Relaxed point defects in CoMnAl5 (Cmcm)

Each is one defect in a periodic cell, named by the atoms that it adds and removes. Nearby atoms may have rearranged, and its site needn't be the most stable one. Unless it was free, the lattice is the bulk crystal's, which may come from another functional.

One Mn vacancy (Al80Co16Mn15, net moment 2.8 μB), relaxed in r2SCAN:
111
Lattice="-3.8221 -6.5793 7.8226 -7.6442 -13.1585 0 -3.8124 -32.9019 0" pbc="T T T"
Al -3.818 -6.571 0.005
Al -3.789 -19.753 0.103
Al -6.073 -31.614 0.438
Al -9.17 -31.549 0.391
Al -7.647 -28.953 0.409
Al -5.367 -25.009 0.43
Al -3.845 -22.392 0.352
Al -7.66 -15.774 0.397
Al -2.241 -11.859 0.436
Al -3.818 -9.194 0.397
Al -1.566 -5.262 0.448
Al -9.876 -38.151 0.468
Al -6.059 -18.443 0.462
Al -5.384 -11.852 0.451
Co -11.444 -44.445 1.956
Al -9.913 -42.592 1.956
Mn -8.988 -40.303 1.956
Al -11.447 -39.894 1.956
Co -7.665 -37.838 1.956
Al -6.122 -36.001 1.956
Al -9.202 -35.878 1.956
Mn -5.197 -33.713 1.956
Al -7.727 -33.36 1.956
Co -7.652 -30.754 1.956
Al -5.359 -29.459 1.956
Al -9.941 -29.43 1.956
Mn -6.273 -27.153 1.956
Mn -9.004 -27.145 1.956
Co -7.617 -24.718 1.956
Co -3.816 -24.07 1.956
Al -9.162 -22.867 1.956
Al -6.127 -22.856 1.956
Mn -5.215 -20.601 1.956
Al -7.649 -20.166 1.956
Co -3.848 -18.071 1.956
Co -7.639 -17.528 1.956
Al -5.361 -16.265 1.956
Mn -6.298 -13.993 1.956
Al -3.826 -13.587 1.956
Co -3.799 -10.955 1.956
Mn -2.465 -7.426 1.956
Al -9.876 -38.151 3.443
Al -6.059 -18.443 3.449
Al -6.073 -31.614 3.473
Al -9.17 -31.549 3.52
Al -7.647 -28.953 3.503
Al -9.885 -25.017 3.475
Al -5.367 -25.009 3.481
Al -9.21 -18.42 3.463
Al -7.66 -15.774 3.515
Al -5.384 -11.852 3.46
Al -3.818 -9.194 3.514
Al -11.489 -35.551 3.559
Al -3.789 -19.753 3.808
Al -7.631 -26.331 3.921
Al -7.647 -13.163 3.915
Al -3.818 -6.571 3.906
Al -11.452 -43.452 4.289
Al -9.883 -40.786 4.343
Al -7.634 -36.845 4.29
Al -9.152 -34.244 4.33
Al -5.372 -27.643 4.345
Al -7.628 -23.716 4.325
Al -3.819 -17.133 4.303
Al -6.079 -34.217 4.356
Al -9.897 -27.634 4.355
Al -9.211 -21.04 4.355
Al -6.073 -21.048 4.353
Al -5.392 -14.464 4.352
Co -11.444 -41.706 5.843
Al -11.441 -39.07 5.848
Co -11.456 -34.517 5.843
Mn -10.089 -32.125 5.831
Mn -5.162 -18.914 5.85
Mn -12.808 -45.213 5.874
Mn -8.986 -38.634 5.86
Al -9.916 -36.361 5.873
Co -7.622 -35.127 5.891
Al -7.619 -32.491 5.886
Al -9.186 -29.799 5.86
Al -6.094 -29.781 5.861
Co -11.471 -28.522 5.865
Co -7.634 -27.938 5.891
Mn -8.984 -25.493 5.884
Mn -6.267 -25.546 5.903
Al -9.932 -23.203 5.872
Al -5.363 -23.22 5.874
Co -7.649 -21.942 5.869
Al -7.635 -19.309 5.864
Mn -10.101 -18.912 5.867
Al -9.172 -16.626 5.872
Al -6.109 -16.624 5.862
Co -7.641 -14.777 5.868
Al -3.813 -12.73 5.87
Mn -6.279 -12.332 5.867
Al -5.35 -10.047 5.862
Co -3.819 -8.197 5.866
Al -13.705 -47.365 7.391
Al -11.456 -43.425 7.444
Al -12.974 -40.823 7.404
Al -9.902 -40.797 7.378
Al -7.63 -36.873 7.445
Al -9.194 -34.223 7.389
Al -11.45 -30.295 7.409
Al -9.895 -27.627 7.381
Al -7.641 -23.713 7.431
Al -6.075 -21.055 7.379
Al -9.214 -21.044 7.382
Al -5.389 -14.461 7.379
Al -11.453 -32.91 7.813
Al -3.825 -6.583 7.819
